Relaxed crystal structures

Pb7TeBr12 (R-3), relaxed in r2SCAN+rVV10:
{"group": "R-3", "cell": {"a": 15.735, "c": 10.633}, "sites": [["Pb", "3a", 0, 0, 0], ["Pb", "18f", 0.0484, 0.1845, 0.3235], ["Te", "3b", 0, 0, 0.5], ["Br", "18f", 0.036, 0.5926, 0.1591], ["Br", "18f", 0.0441, 0.1746, 0.8345]]}

Pb7SeCl12 (R-3), relaxed in r2SCAN+rVV10:
{"group": "R-3", "cell": {"a": 14.841, "c": 10.713}, "sites": [["Pb", "3a", 0, 0, 0], ["Pb", "18f", 0.0319, 0.1804, 0.3291], ["Se", "3b", 0, 0, 0.5], ["Cl", "18f", 0.0233, 0.1622, 0.8307], ["Cl", "18f", 0.0455, 0.6009, 0.1282]]}

Pb7SCl12 (R-3), relaxed in r2SCAN+rVV10:
{"group": "R-3", "cell": {"a": 14.564, "c": 10.818}, "sites": [["Pb", "3a", 0, 0, 0], ["Pb", "18f", 0.0296, 0.1779, 0.3333], ["S", "3b", 0, 0, 0.5], ["Cl", "18f", 0.0223, 0.1633, 0.8305], ["Cl", "18f", 0.0459, 0.6073, 0.1222]]}

Pb7SeBr12 (R-3), relaxed in r2SCAN+rVV10:
{"group": "R-3", "cell": {"a": 15.43, "c": 10.648}, "sites": [["Pb", "3a", 0, 0, 0], ["Pb", "18f", 0.0489, 0.1813, 0.3311], ["Se", "3b", 0, 0, 0.5], ["Br", "18f", 0.0294, 0.5921, 0.1602], ["Br", "18f", 0.0463, 0.1776, 0.8328]]}
